Relaxed surfaces of BiSb3Ga4 (Pmn21)

Miller indices refer to the conventional cell with roughly a = 8.7 Å, b = 7.5 Å, c = 7.2 Å. A slab's termination, or an adsorbate's site, needn't be the most stable one. Unless it was free, the lattice is the bulk crystal's, which may come from another functional.

A (010) slab (4 Bi, 16 Ga and 12 Sb atoms), relaxed in r2SCAN:
32
Lattice="7.1955 0 0 0 8.7148 0 0 0 27.0717" pbc="T T F"
Bi 0.134 0 6.905
Sb 0.092 4.357 7.017
Ga 4.83 0 7.815
Ga 4.859 4.357 7.874
Ga 0.749 2.2 8.44
Ga 0.749 6.515 8.44
Sb 3.496 2.179 8.508
Sb 3.496 6.535 8.508
Ga 4.482 2.142 11.022
Sb 7.154 2.177 10.987
Sb 7.154 6.537 10.987
Ga 4.482 6.573 11.022
Ga 0.875 0 12.194
Sb 3.546 0 12.277
Ga 0.79 4.357 12.264
Bi 3.54 4.357 12.306
Ga 4.388 0 14.807
Bi 7.138 0 14.766
Sb 7.144 4.357 14.795
Ga 4.473 4.357 14.877
Ga 0.884 2.216 16.05
Ga 0.884 6.499 16.05
Sb 3.557 2.18 16.085
Sb 3.557 6.535 16.085
Ga 4.346 2.158 18.631
Sb 7.093 2.178 18.563
Sb 7.093 6.537 18.563
Ga 4.346 6.557 18.631
Ga 1.261 0 19.198
Ga 1.232 4.357 19.257
Sb 3.69 0 20.055
Bi 3.732 4.357 20.167

A (010) slab (4 Bi, 16 Ga and 12 Sb atoms), relaxed in r2SCAN:
32
Lattice="7.1955 0 0 0 8.7148 0 0 0 27.0879" pbc="T T F"
Sb 0.107 2.186 6.974
Sb 0.107 6.528 6.974
Ga 4.874 2.149 7.824
Ga 4.874 6.566 7.824
Ga 0.772 0 8.365
Ga 0.635 4.357 8.447
Sb 3.511 0 8.507
Bi 3.465 4.357 8.5
Bi 7.165 0 10.99
Sb 7.155 4.357 11.03
Ga 4.416 0 11.05
Ga 4.483 4.357 11.089
Ga 0.879 2.214 12.289
Sb 3.553 2.181 12.307
Ga 0.879 6.501 12.289
Sb 3.553 6.534 12.307
Ga 4.477 2.144 14.799
Sb 7.151 2.177 14.781
Sb 7.151 6.538 14.781
Ga 4.477 6.571 14.799
Ga 0.886 0 15.999
Ga 0.819 4.357 16.038
Sb 3.557 0 16.058
Bi 3.568 4.357 16.098
Ga 4.232 0 18.641
Bi 7.063 0 18.588
Sb 7.109 4.357 18.581
Ga 4.369 4.357 18.723
Ga 1.276 2.209 19.264
Ga 1.276 6.506 19.264
Sb 3.705 2.171 20.114
Sb 3.705 6.544 20.114

A (100) slab (4 Bi, 16 Ga and 12 Sb atoms), relaxed in r2SCAN with the first 16 atoms held:
32
Lattice="7.1955 0 0 0 7.5488 0 0 0 29.7537" pbc="T T F"
Sb 3.597 2.522 11.626
Sb 0 5.027 11.634
Ga 4.524 5.009 11.587
Ga 0.926 2.54 11.673
Ga 4.524 1.318 13.809
Sb 7.195 1.275 13.809
Ga 0.851 6.306 13.809
Bi 3.596 6.296 13.809
Ga 0.926 2.54 15.945
Sb 3.597 2.522 15.992
Sb 0 5.027 15.984
Ga 4.524 5.009 16.03
Ga 4.449 1.243 18.166
Bi 7.194 1.253 18.166
Ga 0.927 6.231 18.166
Sb 3.597 6.274 18.166
Sb 3.662 2.408 7.085
Sb 0.056 5.169 7.079
Ga 1.197 2.93 7.776
Ga 4.801 4.641 7.819
Ga 4.422 1.316 9.394
Ga 0.916 6.157 9.399
Sb 3.59 6.313 9.447
Bi 7.179 1.202 9.463
Sb 3.581 2.561 20.323
Sb 7.175 4.983 20.33
Ga 4.49 5.09 20.384
Ga 0.9 2.469 20.458
Ga 4.778 0.897 21.977
Ga 1.145 6.676 21.983
Sb 0.041 1.375 22.731
Bi 3.663 6.134 22.793

A (110) slab (4 Bi, 16 Ga and 12 Sb atoms), relaxed in r2SCAN:
32
Lattice="7.1955 0 0 0 11.5296 0 0 0 24.9133" pbc="T T F"
Bi 3.628 2.607 6.937
Sb 7.187 11.385 7.538
Ga 1.131 2.188 7.849
Ga 4.728 0.49 8.172
Sb 3.651 6.628 8.373
Sb 7.072 4.122 9.141
Ga 4.349 4.158 9.111
Ga 1.216 6.38 9.197
Ga 0.861 10.714 9.965
Sb 3.54 10.644 10.079
Ga 4.438 8.132 10.403
Sb 7.126 8.255 10.523
Ga 0.846 3.325 11.535
Sb 3.527 3.274 11.494
Ga 4.383 0.791 11.985
Bi 7.141 0.784 12.008
Ga 0.785 7.445 12.928
Bi 3.543 7.452 12.905
Ga 4.443 4.911 13.379
Sb 7.125 4.962 13.419
Sb 3.529 11.51 14.391
Ga 0.841 0.104 14.51
Sb 7.138 9.121 14.835
Ga 4.458 9.051 14.948
Ga 4.813 1.856 15.717
Ga 0.751 4.078 15.803
Sb 3.474 4.114 15.772
Sb 0.054 1.608 16.54
Ga 1.13 7.746 16.741
Ga 4.729 6.048 17.064
Sb 3.589 8.38 17.375
Bi 0.031 5.629 17.976

A (120) slab (6 Bi, 24 Ga and 18 Sb atoms), relaxed in r2SCAN:
48
Lattice="7.1955 0 0 0 18.994 0 0 0 24.2428" pbc="T T F"
Sb 0.004 1.381 7.061
Sb 3.588 4.091 7.317
Ga 4.756 1.816 7.856
Sb 7.179 8.923 7.86
Ga 1.136 3.516 8.022
Bi 3.601 11.723 8.108
Bi 0.085 16.391 8.593
Ga 4.722 9.337 8.654
Ga 1.092 11.07 8.867
Ga 0.742 18.984 9.233
Sb 3.47 18.969 9.244
Ga 4.781 16.695 9.489
Ga 4.446 4.974 9.678
Sb 7.126 5.037 9.799
Ga 0.847 7.553 9.975
Sb 3.526 7.465 10.071
Ga 4.427 12.457 10.629
Sb 7.114 12.56 10.702
Ga 0.831 15.087 10.873
Sb 3.525 14.96 11.027
Ga 4.441 0.969 11.558
Sb 7.125 0.996 11.564
Ga 0.768 3.52 11.841
Bi 3.53 3.54 11.84
Ga 4.366 8.476 12.402
Bi 7.128 8.456 12.402
Ga 0.843 11.026 12.685
Sb 3.527 11 12.679
Sb 7.123 16.03 13.216
Ga 4.429 15.903 13.37
Sb 3.517 18.429 13.54
Ga 0.829 18.533 13.614
Sb 7.124 4.531 14.172
Ga 4.445 4.442 14.268
Sb 3.528 6.959 14.443
Ga 0.848 7.021 14.565
Ga 1.184 14.295 14.753
Ga 4.34 12.005 15.01
Sb 7.067 12.02 14.999
Ga 4.69 0.926 15.376
Ga 1.124 2.659 15.589
Bi 3.683 14.599 15.65
Bi 0.004 0.272 16.135
Ga 4.734 8.479 16.221
Sb 3.581 3.072 16.383
Ga 1.158 10.179 16.386
Sb 7.186 7.905 16.926
Sb 3.602 10.614 17.182
